Relaxed structures: Ta4AlGe

In Ta4AlGe, every Ge atom was replaced by Sn or Pb. Each began in the structure of Ta4AlGe, and the atoms and the lattice relaxed within its symmetry.

Ta4AlGe (I422), relaxed in PBEsol (VASP):
{"group": "I422", "cell": {"a": 6.248, "c": 5.108}, "sites": [["Al", "2a", 0, 0, 0], ["Ge", "2b", 0, 0, 0.5], ["Ta", "8j", 0.1583, 0.3417, 0.75]]}

Ta4AlGe (I422), relaxed in LDA (our DFT code):
{"group": "I422", "cell": {"a": 6.197, "c": 5.07}, "sites": [["Al", "2a", 0, 0, 0], ["Ge", "2b", 0, 0, 0.5], ["Ta", "8j", 0.1582, 0.3418, 0.75]]}

Ta4AlGe (I422), relaxed in r2SCAN+SOC (our DFT code):
{"group": "I422", "cell": {"a": 6.286, "c": 5.112}, "sites": [["Al", "2a", 0, 0, 0], ["Ge", "2b", 0, 0, 0.5], ["Ta", "8j", 0.1586, 0.3414, 0.75]]}

Ta4AlGe (I422), relaxed in HSE06 (our DFT code):
{"group": "I422", "cell": {"a": 6.283, "c": 5.114}, "sites": [["Al", "2a", 0, 0, 0], ["Ge", "2b", 0, 0, 0.5], ["Ta", "8j", 0.1591, 0.3409, 0.75]]}

Ta4AlSn (I422), relaxed in PBEsol (VASP):
{"group": "I422", "cell": {"a": 6.388, "c": 5.279}, "sites": [["Al", "2a", 0, 0, 0], ["Sn", "2b", 0, 0, 0.5], ["Ta", "8j", 0.1527, 0.3473, 0.75]]}

Ta4AlSn (I422), relaxed in LDA (our DFT code):
{"group": "I422", "cell": {"a": 6.334, "c": 5.244}, "sites": [["Al", "2a", 0, 0, 0], ["Sn", "2b", 0, 0, 0.5], ["Ta", "8j", 0.1523, 0.3477, 0.75]]}

Ta4AlSn (I422), relaxed in r2SCAN+SOC (our DFT code):
{"group": "I422", "cell": {"a": 6.431, "c": 5.286}, "sites": [["Al", "2a", 0, 0, 0], ["Sn", "2b", 0, 0, 0.5], ["Ta", "8j", 0.1532, 0.3468, 0.75]]}

Ta4AlSn (I422), relaxed in HSE06 (our DFT code):
{"group": "I422", "cell": {"a": 6.425, "c": 5.279}, "sites": [["Al", "2a", 0, 0, 0], ["Sn", "2b", 0, 0, 0.5], ["Ta", "8j", 0.154, 0.346, 0.75]]}

Ta4AlPb (I422), relaxed in PBEsol (VASP):
{"group": "I422", "cell": {"a": 6.428, "c": 5.345}, "sites": [["Al", "2a", 0, 0, 0], ["Pb", "2b", 0, 0, 0.5], ["Ta", "8j", 0.1492, 0.3508, 0.75]]}

Ta4AlPb (I422), relaxed in LDA (our DFT code):
{"group": "I422", "cell": {"a": 6.373, "c": 5.312}, "sites": [["Al", "2a", 0, 0, 0], ["Pb", "2b", 0, 0, 0.5], ["Ta", "8j", 0.1488, 0.3512, 0.75]]}

Ta4AlPb (I422), relaxed in r2SCAN+SOC (our DFT code):
{"group": "I422", "cell": {"a": 6.465, "c": 5.351}, "sites": [["Al", "2a", 0, 0, 0], ["Pb", "2b", 0, 0, 0.5], ["Ta", "8j", 0.1499, 0.3501, 0.75]]}

Ta4AlPb (I422), relaxed in HSE06 (our DFT code):
{"group": "I422", "cell": {"a": 6.462, "c": 5.345}, "sites": [["Al", "2a", 0, 0, 0], ["Pb", "2b", 0, 0, 0.5], ["Ta", "8j", 0.1504, 0.3496, 0.75]]}

Ta4AlSn (I422), held on the lattice of Ta4AlGe, relaxed in r2SCAN (our DFT code):
{"group": "I422", "cell": {"a": 6.283, "c": 5.12}, "sites": [["Al", "2a", 0, 0, 0], ["Sn", "2b", 0, 0, 0.5], ["Ta", "8j", 0.1539, 0.3461, 0.75]]}

Ta4AlSn (I422), held on the lattice of Ta4AlGe, relaxed in PBEsol (VASP):
{"group": "I422", "cell": {"a": 6.248, "c": 5.108}, "sites": [["Al", "2a", 0, 0, 0], ["Sn", "2b", 0, 0, 0.5], ["Ta", "8j", 0.1532, 0.3468, 0.75]]}

Ta4AlSn (I422), held on the lattice of Ta4AlGe, relaxed in LDA (our DFT code):
{"group": "I422", "cell": {"a": 6.197, "c": 5.07}, "sites": [["Al", "2a", 0, 0, 0], ["Sn", "2b", 0, 0, 0.5], ["Ta", "8j", 0.1528, 0.3472, 0.75]]}

Ta4AlSn (I422), held on the lattice of Ta4AlGe, relaxed in r2SCAN+SOC (our DFT code):
{"group": "I422", "cell": {"a": 6.286, "c": 5.112}, "sites": [["Al", "2a", 0, 0, 0], ["Sn", "2b", 0, 0, 0.5], ["Ta", "8j", 0.1538, 0.3462, 0.75]]}

Ta4AlSn (I422), held on the lattice of Ta4AlGe, relaxed in HSE06 (our DFT code):
{"group": "I422", "cell": {"a": 6.283, "c": 5.114}, "sites": [["Al", "2a", 0, 0, 0], ["Sn", "2b", 0, 0, 0.5], ["Ta", "8j", 0.1544, 0.3456, 0.75]]}
